Relaxed structures from a DFT study of self-trapped holes (a peroxide at charge +2) in amorphous In-Ga-Zn oxide (In:Ga:Zn = 1:1:4)

They can include metastable forms and reference structures, such as a clean host or a free molecule. Learned potentials proposed many of the starting structures, and made any amorphous part.

A periodic cell (Ga12In12O84Zn48, charge +2), relaxed in r2SCAN:
156
Lattice="12.4251 0 0 0 12.4251 0 0 0 12.4251" pbc="T T T"
Zn 5.681 1.721 0.324
Zn 4.001 4.568 0.262
O 4.002 0.689 0.413
Zn 5.926 9.249 0.353
Zn 10.745 3.291 0.565
O 2.152 3.622 0.586
O 2.259 10.856 0.594
O 9.859 10.187 0.718
Ga 10.591 8.522 0.848
Ga 1.133 12.39 0.808
O 5.554 3.648 0.898
Zn 7.505 4.161 0.873
O 11.257 5.132 0.969
In 0.944 5.58 1.059
O 3.025 6.063 1.133
O 11.738 12.162 1.092
O 4.312 8.483 1.156
O 12.399 8.492 1.18
Zn 7.611 7.092 1.446
O 8.885 0.222 1.586
O 9.595 7.226 1.672
O 7.256 9.119 1.695
Zn 8.429 10.652 1.906
Zn 3.3 9.924 2.128
Ga 10.582 0.623 2.234
O 1.51 1.001 2.219
O 10.886 2.419 2.25
Ga 2.186 2.708 2.156
O 6.124 1.334 2.279
Zn 4.329 0.593 2.407
O 8.138 4.503 2.68
Zn 10.785 5.957 2.666
In 4.117 6.913 2.709
Zn 5.524 3.165 2.865
O 6.233 6.773 2.9
O 0.417 6.407 2.965
O 3.712 2.392 3.135
Zn 7.58 0.553 3.192
In 0.599 8.517 3.297
O 3.703 11.458 3.291
Zn 9.44 3.36 3.403
O 2.754 8.477 3.351
O 1.287 3.661 3.488
Zn 6.633 8.688 3.474
O 0.768 10.627 3.475
O 7.778 11.102 3.716
Zn 1.855 12.15 3.842
O 11.018 8.885 3.931
O 10.928 0.291 3.987
Zn 12.319 2.34 4.028
Zn 7.206 5.451 4.092
Zn 1.477 5.476 4.34
O 8.332 1.88 4.354
O 3.393 5.869 4.386
O 10.05 6.004 4.402
O 5.848 3.983 4.575
In 11.495 10.835 4.667
Zn 2.68 2.724 4.793
O 10.801 3.226 4.816
O 8.194 8.425 4.811
Ga 9.939 7.744 4.916
O 5.4 9.157 4.868
Zn 4.704 11.012 4.898
O 1.396 1.241 4.953
Ga 8.28 10.262 5.233
Zn 9.96 1.436 5.286
Zn 6.88 2.541 5.414
In 3.288 8.484 5.404
O 5.371 1.237 5.65
Zn 11.063 4.928 5.68
O 1.194 8.581 5.78
O 5.879 12.273 5.812
In 4.7 5.134 5.994
O 6.974 5.987 6.025
O 9.862 10.698 6.031
O 0.484 5.65 6.059
O 3.226 10.504 6.184
O 3.228 3.538 6.431
O 0.052 11.548 6.423
O 4.446 7.205 6.506
In 6.469 7.971 6.568
O 10.518 7.8 6.689
Zn 0.07 7.458 6.82
O 7.477 9.864 6.935
Zn 1.369 10.221 6.863
In 0.924 0.962 7.026
O 10.339 1.249 7.091
Zn 4.213 1.9 7.096
O 0.346 2.9 7.119
O 7.417 3.034 7.202
Zn 8.007 4.93 7.292
O 9.931 4.899 7.335
Zn 6.844 11.657 7.397
Zn 10.867 11.892 7.512
In 1.507 4.526 7.599
Zn 9.416 9.209 7.606
O 2.877 0.589 7.729
Zn 11.069 3.297 7.928
Zn 3.821 11.206 7.909
Zn 8.729 1.885 7.992
O 4.904 4.927 8.167
Zn 4.153 7.155 8.427
O 7.992 0.207 8.651
Zn 6.116 3.506 8.665
O 2.486 6.089 8.716
In 10.472 6.428 8.692
O 6.119 7.614 8.738
O 4.002 9.179 8.698
O 1.11 10.353 8.839
O 10.305 10.57 8.833
O 5.528 11.429 8.796
O 5.097 1.899 8.904
O 12.21 4.875 8.861
O 12.213 7.706 8.855
O 12.367 0.516 8.999
O 8.956 7.844 8.993
O 9.887 2.633 9.377
Zn 3.276 1.366 9.539
O 7.477 4.698 9.454
Zn 11.831 9.482 9.466
Zn 3.63 4.693 9.666
In 5.87 9.55 9.739
Ga 9.007 11.569 9.744
Zn 6.224 0.548 9.772
Zn 2.591 9.576 9.809
O 2.561 3.106 9.943
Zn 1.225 6.924 9.955
Ga 0.978 11.88 10.085
Zn 11.236 1.537 10.214
O 2.915 11.828 10.216
O 7.92 10.269 10.351
Zn 8.873 3.841 10.499
In 6.521 6.245 10.464
O 10.217 5.346 10.576
Ga 11.951 4.675 10.66
Ga 8.611 8.574 10.661
O 9.938 0.09 11.084
O 4.5 5.819 11.128
O 2.145 8.299 11.147
O 12.277 10.565 11.155
O 6.839 8.174 11.282
O 6.85 1.063 11.436
O 11.933 2.983 11.401
O 0.813 5.728 11.416
Zn 1.482 2.612 11.462
O 10.148 8.049 11.505
O 4.999 10.369 11.541
O 1.038 0.697 11.559
Ga 3.713 11.594 11.896
Zn 3.551 7.363 12.114
Ga 10.882 11.311 12.152
Zn 8.525 1.141 12.297
O 8.891 3.073 12.322
O 7.723 5.854 12.321
Zn 9.743 6.133 12.287
Zn 1.046 9.375 12.331

A periodic cell (Ga12In12O84Zn48, charge +2), relaxed in HSE06:
156
Lattice="12.4251 0 0 0 12.4251 0 0 0 12.4251" pbc="T T T"
Zn 5.68 1.707 0.335
Zn 4.012 4.568 0.257
Zn 5.911 9.23 0.348
O 4.007 0.667 0.414
Zn 10.741 3.299 0.568
O 2.142 3.625 0.611
O 2.255 10.853 0.599
O 9.864 10.203 0.722
Ga 10.583 8.538 0.838
Ga 1.135 12.386 0.808
O 5.553 3.638 0.901
Zn 7.505 4.17 0.875
O 11.275 5.133 0.959
In 0.961 5.553 1.046
O 3.034 6.056 1.134
O 11.739 12.178 1.083
O 4.297 8.481 1.168
O 12.383 8.531 1.182
Zn 7.618 7.099 1.448
O 8.887 0.226 1.585
O 9.605 7.237 1.665
O 7.245 9.121 1.687
Zn 8.416 10.655 1.897
Zn 3.295 9.924 2.146
Ga 10.581 0.623 2.232
O 1.521 0.994 2.215
Ga 2.183 2.702 2.169
O 6.117 1.325 2.29
O 10.875 2.416 2.25
Zn 4.321 0.591 2.404
Zn 10.824 5.994 2.647
O 8.118 4.49 2.692
In 4.104 6.915 2.71
Zn 5.519 3.153 2.874
O 0.452 6.423 2.928
O 6.215 6.781 2.891
O 3.704 2.386 3.143
Zn 7.585 0.552 3.193
In 0.604 8.529 3.273
O 3.707 11.458 3.303
Zn 9.424 3.345 3.411
O 2.753 8.47 3.372
O 1.284 3.658 3.491
Zn 6.638 8.681 3.476
O 0.779 10.624 3.491
O 7.771 11.097 3.715
Zn 1.857 12.158 3.846
O 11.054 8.886 3.947
O 10.926 0.275 3.977
Zn 12.311 2.35 4.027
Zn 7.171 5.456 4.084
Zn 1.482 5.487 4.324
O 8.327 1.871 4.366
O 3.406 5.838 4.361
O 10.086 6.02 4.38
O 5.841 3.979 4.592
In 11.509 10.836 4.668
Zn 2.665 2.726 4.797
O 10.795 3.224 4.822
O 8.218 8.426 4.779
Ga 9.955 7.748 4.908
O 5.406 9.156 4.878
Zn 4.715 11.016 4.907
O 1.384 1.244 4.965
Ga 8.293 10.248 5.215
Zn 9.969 1.428 5.278
Zn 6.881 2.542 5.43
In 3.29 8.512 5.415
O 5.389 1.22 5.691
Zn 11.051 4.936 5.672
O 1.217 8.586 5.812
O 5.874 12.287 5.835
In 4.685 5.133 5.986
O 0.485 5.652 6.043
O 6.973 6.008 6.022
O 9.868 10.696 6.007
O 3.239 10.513 6.198
O 3.216 3.544 6.432
O 0.057 11.558 6.421
O 4.431 7.203 6.485
In 6.448 7.969 6.568
O 10.52 7.801 6.68
Zn 0.069 7.462 6.812
O 7.487 9.843 6.91
Zn 1.374 10.232 6.869
In 0.918 0.966 7.036
O 10.33 1.241 7.087
Zn 4.2 1.905 7.11
O 0.354 2.898 7.151
O 7.436 3.048 7.21
Zn 8.009 4.945 7.287
O 9.937 4.919 7.34
Zn 6.851 11.627 7.406
Zn 10.855 11.881 7.487
In 1.489 4.542 7.574
Zn 9.41 9.194 7.6
O 2.863 0.599 7.744
Zn 11.067 3.312 7.931
Zn 3.822 11.217 7.923
Zn 8.735 1.876 7.998
O 4.9 4.925 8.144
Zn 4.148 7.154 8.408
O 7.995 0.196 8.653
Zn 6.119 3.515 8.65
O 2.479 6.072 8.701
In 10.482 6.431 8.697
O 6.117 7.621 8.729
O 3.997 9.168 8.711
O 1.113 10.361 8.846
O 10.296 10.566 8.82
O 5.535 11.412 8.801
O 5.106 1.9 8.907
O 12.216 4.886 8.864
O 12.206 7.708 8.856
O 12.375 0.521 9.005
O 8.964 7.827 8.991
O 9.89 2.641 9.374
O 7.461 4.706 9.473
Zn 11.834 9.494 9.456
Zn 3.287 1.367 9.55
Zn 3.628 4.693 9.65
In 5.857 9.54 9.741
Ga 9.005 11.555 9.744
Zn 6.236 0.55 9.764
Zn 2.591 9.581 9.819
Zn 1.22 6.911 9.946
O 2.604 3.096 10.002
Ga 0.978 11.884 10.087
Zn 11.232 1.537 10.209
O 2.912 11.818 10.225
O 7.915 10.253 10.332
Zn 8.88 3.856 10.496
In 6.513 6.246 10.465
O 10.227 5.354 10.575
Ga 8.6 8.564 10.645
Ga 11.952 4.674 10.66
O 9.934 0.078 11.077
O 4.504 5.82 11.12
O 2.135 8.293 11.143
O 12.272 10.574 11.155
O 6.831 8.167 11.265
O 6.842 1.033 11.449
O 11.933 2.985 11.398
O 0.816 5.718 11.416
Zn 1.479 2.613 11.478
O 10.126 8.06 11.509
O 4.981 10.348 11.537
O 1.051 0.693 11.565
Ga 3.708 11.58 11.9
Zn 3.538 7.36 12.119
Ga 10.885 11.32 12.153
Zn 8.523 1.143 12.29
O 8.89 3.076 12.317
O 7.724 5.863 12.322
Zn 9.744 6.143 12.284
Zn 1.04 9.378 12.32

A periodic cell (Ga12In12O84Zn48, charge +1, net moment 1 μB), relaxed in r2SCAN:
156
Lattice="12.4251 0 0 0 12.4251 0 0 0 12.4251" pbc="T T T"
Zn 3.959 4.555 0.268
Zn 5.925 9.212 0.314
O 4.035 0.64 0.428
Zn 5.69 1.704 0.354
Zn 10.731 3.325 0.547
O 9.899 10.155 0.597
O 2.293 10.825 0.636
O 2.089 3.639 0.658
Ga 10.637 8.496 0.803
O 5.532 3.645 0.897
Zn 7.482 4.16 0.857
Ga 1.173 12.358 0.869
O 11.24 5.162 0.984
In 0.919 5.63 1.061
O 3.007 6.079 1.13
O 11.772 12.129 1.147
O 0.011 8.476 1.181
O 4.32 8.474 1.175
Zn 7.608 7.075 1.446
O 8.941 0.232 1.515
O 7.256 9.086 1.646
O 9.595 7.26 1.664
Zn 8.51 10.586 1.799
Ga 10.596 0.659 2.23
O 10.86 2.454 2.219
Ga 2.121 2.71 2.221
Zn 3.37 9.924 2.186
O 1.579 0.955 2.277
O 6.119 1.331 2.299
Zn 4.301 0.609 2.434
O 8.165 4.547 2.638
Zn 10.743 5.992 2.689
In 4.117 6.899 2.729
Zn 5.512 3.173 2.863
O 6.239 6.776 2.916
O 0.396 6.419 2.987
Zn 7.589 0.477 3.148
O 3.698 2.42 3.136
In 0.604 8.534 3.339
Zn 9.412 3.342 3.367
O 2.761 8.469 3.381
O 3.769 11.452 3.355
Zn 6.661 8.715 3.456
O 0.748 10.636 3.538
O 8.01 11.064 3.542
O 1.232 3.608 3.582
O 11.016 8.909 3.947
Zn 1.912 12.095 3.943
O 10.98 0.396 3.999
Zn 7.227 5.437 4.087
Zn 12.294 2.295 4.196
O 8.276 1.881 4.299
Zn 1.472 5.458 4.332
O 3.402 5.721 4.303
O 9.963 6.101 4.41
O 5.882 3.969 4.566
In 11.398 10.879 4.648
Zn 2.702 2.68 4.824
O 10.741 3.261 4.824
O 5.415 9.203 4.849
Ga 9.856 7.853 4.933
O 8.118 8.547 4.876
O 1.421 1.199 5.026
Zn 4.904 11.213 4.973
Zn 9.857 1.465 5.286
Ga 8.025 10.473 5.292
Zn 6.753 2.372 5.391
In 3.363 8.661 5.411
O 5.08 1.322 5.521
Zn 10.998 4.994 5.641
O 6.628 11.805 5.64
O 1.263 8.623 5.825
In 4.693 5.12 5.953
O 0.435 5.697 6.027
O 6.969 5.967 6.014
O 9.724 10.777 5.989
O 3.26 10.681 6.141
O 3.175 3.571 6.448
O 4.426 7.209 6.429
O 12.405 11.539 6.434
In 6.476 7.953 6.54
O 10.508 7.85 6.692
Zn 0.06 7.518 6.795
Zn 1.376 10.288 6.847
In 0.863 0.948 7.081
O 10.33 1.252 7.073
Zn 4.162 1.905 7.11
O 0.315 2.911 7.076
O 7.391 2.976 7.148
O 7.485 9.701 7.181
Zn 7.993 4.88 7.252
O 9.915 4.916 7.328
Zn 10.719 11.844 7.418
In 1.469 4.563 7.531
Zn 6.871 11.592 7.485
Zn 9.341 9.165 7.636
O 2.824 0.626 7.806
Zn 11.041 3.31 7.884
Zn 3.798 11.261 7.936
Zn 8.705 1.859 7.987
O 4.884 4.905 8.13
Zn 4.116 7.156 8.356
Zn 6.105 3.494 8.619
O 3.998 9.215 8.597
O 8.012 0.195 8.719
O 2.474 6.087 8.696
In 10.48 6.429 8.697
O 6.042 7.549 8.746
O 12.213 4.877 8.845
O 12.219 7.721 8.843
O 1.147 10.384 8.831
O 10.303 10.549 8.823
O 5.513 11.452 8.828
O 5.089 1.893 8.891
O 8.927 7.769 9.033
O 12.406 0.555 9.05
O 9.876 2.643 9.345
O 7.458 4.671 9.426
Zn 11.866 9.517 9.421
Zn 3.286 1.381 9.597
Zn 3.623 4.697 9.645
In 5.899 9.518 9.668
Zn 6.231 0.569 9.785
Zn 2.637 9.58 9.791
Ga 9.034 11.541 9.783
Zn 1.227 6.936 9.944
O 2.627 3.105 10.085
Ga 1.005 11.895 10.115
Zn 11.222 1.559 10.191
O 2.93 11.822 10.246
In 6.505 6.226 10.439
O 7.941 10.248 10.392
Zn 8.863 3.846 10.472
Ga 11.965 4.67 10.645
O 10.226 5.321 10.57
Ga 8.622 8.543 10.683
O 9.982 0.103 11.079
O 4.489 5.802 11.135
O 2.173 8.304 11.124
O 12.321 10.568 11.154
O 6.837 8.153 11.252
O 6.855 1.078 11.448
O 11.932 2.984 11.397
O 0.802 5.746 11.411
Zn 1.472 2.596 11.531
O 10.176 7.989 11.484
O 4.968 10.29 11.488
O 1.062 0.681 11.626
Ga 3.737 11.55 11.913
Zn 3.566 7.362 12.117
Ga 10.944 11.347 12.15
Zn 8.547 1.163 12.278
O 8.881 3.098 12.294
O 7.718 5.85 12.305
Zn 9.734 6.111 12.282
Zn 1.087 9.369 12.334

A periodic cell (Ga12In12O84Zn48, charge +1, net moment 1 μB), relaxed in HSE06:
156
Lattice="12.4251 0 0 0 12.4251 0 0 0 12.4251" pbc="T T T"
Zn 3.982 4.554 0.261
Zn 5.907 9.2 0.313
O 4.039 0.621 0.439
Zn 5.692 1.687 0.363
Zn 10.735 3.327 0.56
O 9.89 10.172 0.582
O 2.286 10.828 0.634
O 2.099 3.633 0.662
Ga 10.623 8.519 0.794
O 5.539 3.631 0.904
Zn 7.487 4.165 0.863
Ga 1.169 12.36 0.859
O 11.26 5.157 0.987
In 0.942 5.582 1.063
O 3.02 6.063 1.138
O 11.769 12.139 1.128
O 4.3 8.475 1.178
O 12.41 8.537 1.188
Zn 7.613 7.083 1.432
O 8.94 0.248 1.502
O 7.246 9.085 1.638
O 9.605 7.271 1.655
Zn 8.489 10.594 1.777
Ga 10.589 0.648 2.22
O 10.876 2.44 2.23
Ga 2.141 2.7 2.215
Zn 3.35 9.927 2.195
O 1.571 0.959 2.264
O 6.117 1.32 2.311
Zn 4.307 0.597 2.442
O 8.149 4.529 2.655
Zn 10.782 6.037 2.678
In 4.109 6.915 2.724
Zn 5.505 3.155 2.873
O 6.223 6.771 2.89
O 0.424 6.441 2.951
Zn 7.599 0.481 3.157
O 3.69 2.405 3.155
In 0.597 8.554 3.309
Zn 9.407 3.333 3.375
O 2.744 8.469 3.384
O 3.762 11.449 3.368
O 1.236 3.628 3.545
Zn 6.679 8.687 3.452
O 8.032 11.07 3.526
O 0.746 10.64 3.554
Zn 1.899 12.115 3.935
O 10.97 0.374 3.981
O 11.036 8.915 3.961
Zn 12.276 2.312 4.114
Zn 7.191 5.445 4.077
O 8.288 1.877 4.314
Zn 1.473 5.481 4.32
O 3.403 5.766 4.313
O 9.995 6.123 4.397
O 5.858 3.979 4.578
In 11.4 10.879 4.652
Zn 2.647 2.703 4.82
O 10.749 3.266 4.824
O 5.395 9.136 4.83
Ga 9.862 7.865 4.932
O 8.128 8.556 4.862
O 1.384 1.218 5.021
Zn 4.91 11.121 4.961
Zn 9.891 1.463 5.278
Ga 8.029 10.473 5.271
Zn 6.805 2.436 5.412
In 3.344 8.624 5.412
O 5.099 1.408 5.564
Zn 10.984 5.004 5.639
O 6.617 11.743 5.631
O 1.271 8.617 5.844
In 4.677 5.13 5.956
O 0.436 5.697 6.02
O 6.972 5.983 6.018
O 9.722 10.774 5.974
O 3.282 10.637 6.159
O 3.139 3.605 6.432
O 4.42 7.205 6.447
O 12.412 11.544 6.43
In 6.459 7.946 6.547
O 10.506 7.854 6.687
Zn 0.049 7.519 6.788
Zn 1.385 10.291 6.84
In 0.851 0.957 7.079
O 10.332 1.243 7.072
Zn 4.116 1.972 7.146
O 0.327 2.913 7.138
O 7.429 2.997 7.172
O 7.481 9.658 7.186
Zn 7.998 4.909 7.275
O 9.926 4.938 7.34
Zn 10.713 11.83 7.399
In 1.452 4.584 7.526
Zn 6.878 11.547 7.477
Zn 9.33 9.144 7.639
O 2.815 0.634 7.796
Zn 11.042 3.329 7.898
Zn 3.805 11.262 7.938
Zn 8.723 1.843 7.997
O 4.88 4.867 8.106
Zn 4.108 7.165 8.369
Zn 6.122 3.489 8.621
O 4 9.203 8.634
O 8.014 0.177 8.706
O 2.474 6.071 8.699
In 10.495 6.431 8.716
O 6.036 7.54 8.764
O 12.216 7.723 8.846
O 1.155 10.392 8.831
O 10.295 10.543 8.813
O 5.521 11.432 8.825
O 5.096 1.889 8.894
O 12.221 4.902 8.863
O 8.936 7.746 9.041
O 12.415 0.558 9.051
O 9.883 2.649 9.35
Zn 11.872 9.529 9.407
O 7.448 4.68 9.451
Zn 3.295 1.368 9.599
Zn 3.63 4.689 9.635
In 5.891 9.508 9.676
Zn 6.242 0.559 9.77
Zn 2.632 9.588 9.806
Ga 9.029 11.526 9.774
Zn 1.22 6.92 9.944
O 2.662 3.091 10.112
Ga 1.006 11.898 10.11
Zn 11.225 1.557 10.19
O 2.929 11.819 10.253
In 6.501 6.229 10.449
O 7.938 10.233 10.373
Zn 8.873 3.859 10.477
O 10.238 5.327 10.578
Ga 11.968 4.671 10.658
Ga 8.614 8.534 10.674
O 9.977 0.092 11.061
O 4.495 5.799 11.131
O 2.16 8.298 11.125
O 12.318 10.579 11.146
O 6.837 8.148 11.253
O 6.847 1.064 11.446
O 11.938 2.986 11.399
O 0.806 5.739 11.425
Zn 1.475 2.597 11.529
O 10.161 7.996 11.489
O 4.962 10.288 11.488
O 1.073 0.679 11.622
Ga 3.732 11.544 11.917
Zn 3.547 7.351 12.122
Ga 10.942 11.353 12.14
Zn 8.543 1.167 12.258
O 8.891 3.099 12.298
O 7.724 5.85 12.305
Zn 9.743 6.119 12.288
Zn 1.077 9.375 12.323

A periodic cell (Ga12In12O84Zn48), relaxed in r2SCAN:
156
Lattice="12.4251 0 0 0 12.4251 0 0 0 12.4251" pbc="T T T"
Zn 5.916 9.159 0.244
O 4.07 0.61 0.316
Zn 5.71 1.714 0.316
Zn 3.909 4.523 0.282
Zn 10.701 3.341 0.524
O 9.935 10.158 0.586
O 2.319 10.81 0.636
O 2.047 3.615 0.704
Zn 7.471 4.172 0.828
Ga 10.656 8.498 0.808
Ga 1.203 12.353 0.849
O 5.527 3.65 0.858
O 11.211 5.173 0.989
In 0.9 5.554 1.087
O 2.977 6.075 1.132
O 0.023 8.525 1.191
O 4.308 8.472 1.166
O 11.8 12.16 1.153
O 8.94 0.216 1.441
Zn 7.616 7.069 1.484
O 7.214 9.079 1.628
O 9.595 7.288 1.679
Zn 8.454 10.597 1.663
Ga 10.582 0.654 2.233
O 10.675 2.445 2.16
Zn 3.421 9.948 2.213
Zn 4.217 0.644 2.317
O 1.693 0.914 2.253
O 6.077 1.336 2.264
Ga 2.02 2.731 2.327
O 8.1 4.545 2.632
Zn 10.746 6.027 2.701
In 4.098 6.908 2.728
Zn 5.53 3.191 2.834
O 6.226 6.803 2.937
Zn 7.607 0.527 3.045
O 3.687 2.481 3.048
O 0.373 6.459 2.981
In 0.616 8.546 3.339
Zn 9.352 3.326 3.352
O 2.778 8.502 3.397
O 7.993 11.093 3.409
O 3.797 11.503 3.353
O 1.02 3.73 3.458
Zn 6.599 8.765 3.455
O 0.732 10.637 3.561
Zn 1.902 12.085 3.93
O 10.784 0.266 3.989
O 11.013 8.899 3.983
Zn 7.17 5.416 4.099
O 8.182 1.883 4.309
Zn 1.475 5.456 4.307
O 3.388 5.696 4.259
O 9.883 6.144 4.394
O 5.843 3.935 4.578
Zn 0.071 2.625 4.733
In 11.38 10.855 4.672
O 10.678 3.287 4.832
Zn 3.204 2.266 4.909
O 5.432 9.229 4.903
O 1.527 1.207 5.041
Ga 9.818 7.883 4.964
O 8.088 8.632 4.953
Ga 8.07 10.559 5.131
Zn 4.863 11.612 5.074
Zn 9.826 1.468 5.221
Zn 6.584 2.228 5.4
In 3.402 8.77 5.42
O 4.832 1.263 5.575
Zn 10.896 5.05 5.628
O 6.743 11.735 5.658
O 1.28 8.633 5.843
In 4.629 5.091 5.937
O 0.377 5.694 5.992
O 6.943 5.978 6.011
O 9.671 10.696 6.054
O 3.217 10.79 6.119
O 3.107 3.552 6.425
O 4.365 7.192 6.396
O 12.383 11.551 6.436
In 6.413 7.96 6.531
O 10.486 7.832 6.715
O 0.246 2.868 6.842
Zn 0.059 7.517 6.783
Zn 1.359 10.289 6.862
O 10.274 1.246 7.028
In 0.918 0.917 7.09
O 7.317 2.922 7.136
Zn 7.924 4.839 7.228
Zn 4.194 1.934 7.272
O 9.859 4.896 7.323
In 1.449 4.527 7.443
Zn 10.692 11.856 7.422
Zn 6.915 11.504 7.491
Zn 9.264 9.162 7.65
O 7.304 9.552 7.601
Zn 10.992 3.256 7.797
O 2.815 0.644 7.908
Zn 3.806 11.284 7.927
Zn 8.65 1.823 7.961
O 4.835 4.81 8.102
Zn 4.036 7.139 8.322
O 3.992 9.229 8.488
O 8.033 0.146 8.727
Zn 6.101 3.474 8.656
O 2.429 6.05 8.674
In 10.453 6.41 8.67
O 12.216 4.72 8.782
O 5.918 7.414 8.781
O 12.208 7.665 8.842
O 1.132 10.348 8.832
O 10.311 10.535 8.82
O 5.509 11.461 8.818
O 12.412 0.563 9.028
O 5.084 1.894 9.03
O 8.932 7.753 9.065
O 9.859 2.613 9.3
O 7.45 4.67 9.414
Zn 11.857 9.475 9.416
In 5.976 9.459 9.527
Zn 3.593 4.675 9.632
Zn 3.284 1.349 9.721
Zn 6.251 0.513 9.802
Zn 2.702 9.585 9.771
Ga 9.061 11.522 9.813
Zn 1.233 6.922 9.954
O 2.613 3.089 10.137
Ga 0.991 11.87 10.096
Zn 11.216 1.562 10.171
O 2.906 11.755 10.249
Zn 8.875 3.846 10.417
O 10.254 5.31 10.536
In 6.472 6.2 10.457
O 7.994 10.264 10.514
Ga 11.986 4.638 10.595
Ga 8.644 8.538 10.708
O 10.029 0.117 11.07
O 4.454 5.765 11.148
O 2.18 8.302 11.092
O 12.326 10.562 11.149
O 6.852 8.14 11.204
O 6.888 1.056 11.443
O 11.912 2.973 11.393
O 0.793 5.716 11.406
O 4.943 10.191 11.389
O 10.204 7.968 11.497
O 1.064 0.668 11.604
Zn 1.448 2.589 11.575
Ga 3.766 11.475 11.883
Zn 3.545 7.341 12.114
Zn 8.585 1.197 12.244
O 8.855 3.134 12.238
Ga 10.973 11.366 12.162
O 7.73 5.874 12.31
Zn 9.744 6.105 12.263
Zn 1.11 9.364 12.32

A periodic cell (Ga12In12O84Zn48, charge +1, net moment 1 μB), relaxed in HSE06:
156
Lattice="12.4251 0 0 0 12.4251 0 0 0 12.4251" pbc="T T T"
Zn 5.762 1.581 0.343
Zn 3.994 4.447 0.318
Zn 5.899 9.347 0.294
O 4.088 0.555 0.4
O 9.742 10.188 0.473
Zn 10.741 3.316 0.559
O 2.214 3.507 0.559
O 2.271 10.82 0.568
Ga 10.553 8.582 0.833
Ga 1.145 12.342 0.809
O 5.585 3.511 0.898
Zn 7.53 3.984 0.891
O 11.21 5.16 1.064
O 4.281 8.466 1.091
O 11.747 12.101 1.122
In 0.944 5.379 1.233
O 3.018 5.983 1.216
Zn 7.564 7.006 1.236
O 12.317 8.71 1.249
O 8.993 0.375 1.467
O 9.491 7.346 1.683
Zn 8.428 10.837 1.71
O 6.819 9.887 1.869
Zn 3.319 9.944 2.119
O 1.553 0.947 2.213
O 10.899 2.462 2.238
Ga 2.186 2.665 2.178
Ga 10.643 0.659 2.256
O 6.18 1.24 2.35
Zn 4.363 0.529 2.385
O 8.04 4.389 2.71
Zn 10.758 6.142 2.718
In 4.091 7.022 2.678
O 6.281 6.82 2.757
Zn 5.589 3.094 2.866
O 0.35 6.518 2.996
O 3.734 2.368 3.091
O 1.145 3.86 3.131
Zn 7.762 0.576 3.162
In 0.533 8.621 3.337
O 2.67 8.551 3.317
Zn 6.645 8.705 3.315
O 3.704 11.454 3.326
Zn 9.447 3.352 3.387
O 0.626 10.689 3.609
O 8.833 11.334 3.553
Zn 1.815 12.132 3.887
O 11.106 0.508 4.02
Zn 12.367 2.469 4.018
Zn 7.2 5.477 4.057
O 10.966 8.944 4.052
Zn 1.447 5.491 4.34
O 8.298 1.926 4.434
O 3.346 6.138 4.434
O 9.847 6.159 4.404
O 5.773 4.008 4.582
O 5.259 8.922 4.695
In 11.256 10.955 4.665
O 10.809 3.348 4.797
O 8.052 8.674 4.84
Zn 4.824 10.9 4.845
O 1.435 1.328 4.942
Zn 3.056 2.383 4.917
Ga 9.796 7.891 4.99
Ga 8.192 10.572 5.049
Zn 9.997 1.559 5.301
In 3.239 8.399 5.394
O 6.619 11.48 5.429
Zn 6.808 2.54 5.48
O 4.922 1.853 5.736
Zn 10.904 5.069 5.662
O 1.201 8.574 5.846
In 4.59 5.176 5.964
O 0.353 5.729 6.015
O 6.963 6.013 5.993
O 3.24 10.552 6.055
O 2.901 3.833 6.207
O 9.647 10.69 6.165
In 6.414 8.012 6.305
O 12.402 11.586 6.413
O 4.472 7.197 6.637
Zn 12.377 7.527 6.816
O 10.376 7.831 6.758
Zn 1.354 10.283 6.778
In 0.859 1.008 7.019
O 10.311 1.21 7.094
O 0.245 2.923 7.154
O 7.436 3.004 7.25
Zn 7.948 4.94 7.332
Zn 6.892 11.464 7.318
O 9.883 4.956 7.377
Zn 4.068 2.499 7.45
In 1.38 4.604 7.516
Zn 10.774 11.824 7.521
O 7.189 9.459 7.552
O 2.864 0.796 7.684
Zn 9.176 9.122 7.736
Zn 3.758 11.369 7.759
Zn 10.991 3.348 7.941
Zn 8.711 1.777 8.014
O 4.737 4.402 7.987
Zn 4.006 7.304 8.518
O 3.936 9.315 8.494
O 7.989 0.069 8.636
O 5.475 11.533 8.624
O 2.484 6.063 8.744
Zn 6.219 3.432 8.805
In 10.437 6.44 8.779
O 1.113 10.363 8.799
O 12.215 4.924 8.896
O 12.183 7.689 8.867
O 10.241 10.479 8.87
O 12.361 0.515 8.999
O 5.091 1.932 9.165
O 8.846 7.707 9.18
O 9.833 2.637 9.371
O 5.72 7.527 9.404
Zn 11.844 9.489 9.43
O 7.425 4.761 9.475
In 5.865 9.606 9.467
Zn 3.263 1.314 9.6
Zn 6.238 0.498 9.742
Zn 3.606 4.662 9.664
Zn 2.633 9.593 9.772
Ga 8.943 11.447 9.796
O 2.508 3.071 9.906
Zn 1.181 6.868 9.994
Ga 0.955 11.862 10.069
Zn 11.214 1.549 10.167
O 2.886 11.83 10.2
O 7.832 10.149 10.411
Zn 8.865 3.902 10.494
O 10.266 5.309 10.606
Ga 12.002 4.663 10.691
In 6.511 6.204 10.732
Ga 8.622 8.515 10.832
O 9.961 0.048 11.009
O 2.151 8.284 11.1
O 12.298 10.555 11.137
O 4.465 5.638 11.216
O 4.927 10.252 11.334
O 6.89 0.86 11.449
Zn 1.479 2.562 11.444
O 11.934 2.966 11.401
O 0.805 5.709 11.544
O 10.245 7.975 11.526
O 1.02 0.655 11.572
Ga 3.725 11.512 11.845
O 7.147 8.007 11.906
Zn 3.487 7.251 12.116
Ga 10.917 11.331 12.123
Zn 8.605 1.138 12.158
O 8.93 3.036 12.268
O 7.837 5.59 12.288
Zn 9.831 6.113 12.322
Zn 1.043 9.322 12.312
